Relaxed structures: In0.3125Ga0.6875As0.125Sb0.875/AlSb on GaSb(001)

Each layer is strained to the substrate's lattice, and an alloy is one quasirandom cell.

A superlattice of the two layers (Al24As3Ga15In9Sb45), relaxed in r2SCAN:
96
Lattice="8.6394 0 0 0 8.6394 0 0 0 37.4289" pbc="T T T"
Ga 4.357 4.334 0.732
Ga 8.594 4.376 0.706
Ga 4.347 8.612 0.718
In 8.609 8.59 0.762
Sb 2.146 4.354 2.161
Sb 6.485 4.422 2.321
Sb 2.269 8.603 2.295
Sb 6.366 8.511 2.401
In 2.143 2.205 3.892
In 6.494 2.161 3.949
In 2.25 6.427 4.01
Ga 6.389 6.451 4.051
As 4.395 6.392 5.542
Sb 4.296 2.254 5.603
Sb 8.575 6.491 5.599
Sb 0.025 2.122 5.681
Ga 4.33 4.432 7.039
Ga 8.631 4.328 7.112
In 4.248 8.541 7.11
Ga 0.086 8.605 7.216
Sb 6.452 4.338 8.602
Sb 2.185 4.356 8.583
As 2.093 8.617 8.681
Sb 6.551 8.63 8.706
Ga 2.164 2.097 10.063
Ga 6.464 2.194 10.15
Ga 2.149 6.555 10.078
Ga 6.47 6.452 10.164
Sb 0.003 2.248 11.636
Sb 0.011 6.412 11.605
Sb 4.291 6.5 11.641
Sb 4.307 2.14 11.662
Ga 4.303 4.333 13.161
Ga 0.003 4.365 13.226
Ga 4.33 8.626 13.204
In 8.604 8.62 13.263
Sb 2.179 4.348 14.707
Sb 6.442 4.427 14.737
Sb 2.265 8.619 14.795
Sb 6.349 8.537 14.879
In 2.187 2.189 16.431
In 6.45 2.202 16.405
Ga 6.353 6.445 16.486
In 2.276 6.456 16.523
Sb 8.536 6.469 18.011
Sb 8.63 2.165 18.118
As 4.423 6.458 18.078
Sb 4.329 2.184 18.175
Al 4.353 8.51 19.505
Al 8.62 4.348 19.603
Al 4.35 4.453 19.553
Al 8.617 8.606 19.587
Sb 6.469 4.344 21.147
Sb 2.179 4.366 21.095
Sb 2.186 8.59 21.07
Sb 6.461 8.613 21.127
Al 2.186 2.153 22.591
Al 6.459 2.154 22.649
Al 2.162 6.485 22.686
Al 6.484 6.484 22.703
Sb 0.018 2.157 24.155
Sb 4.308 2.157 24.202
Sb 0.008 6.483 24.23
Sb 4.318 6.48 24.234
Al 0.007 0.018 25.743
Al 0.008 4.302 25.741
Al 4.318 0.006 25.764
Al 4.318 4.311 25.762
Sb 2.155 0.004 27.302
Sb 6.49 0.006 27.296
Sb 2.156 4.314 27.304
Sb 6.489 4.313 27.299
Al 2.156 2.157 28.849
Al 2.155 6.482 28.845
Al 6.49 6.482 28.846
Al 6.489 2.156 28.85
Sb 4.32 2.148 30.379
Sb 0.005 2.156 30.404
Sb 0.006 6.48 30.409
Sb 4.319 6.489 30.387
Al 4.314 0.007 31.949
Al 4.315 4.311 31.907
Al 0.01 0.003 31.96
Al 0.008 4.314 31.953
Sb 2.166 0.015 33.524
Sb 6.477 0.008 33.492
Sb 2.185 4.299 33.485
Sb 6.459 4.308 33.459
Al 6.47 2.173 35.036
Al 2.189 6.459 35.024
Al 6.453 6.464 34.999
Al 2.175 2.175 35.095
Sb 8.629 6.407 36.484
Sb 4.354 2.157 36.642
Sb 8.612 2.237 36.59
Sb 4.333 6.47 36.594
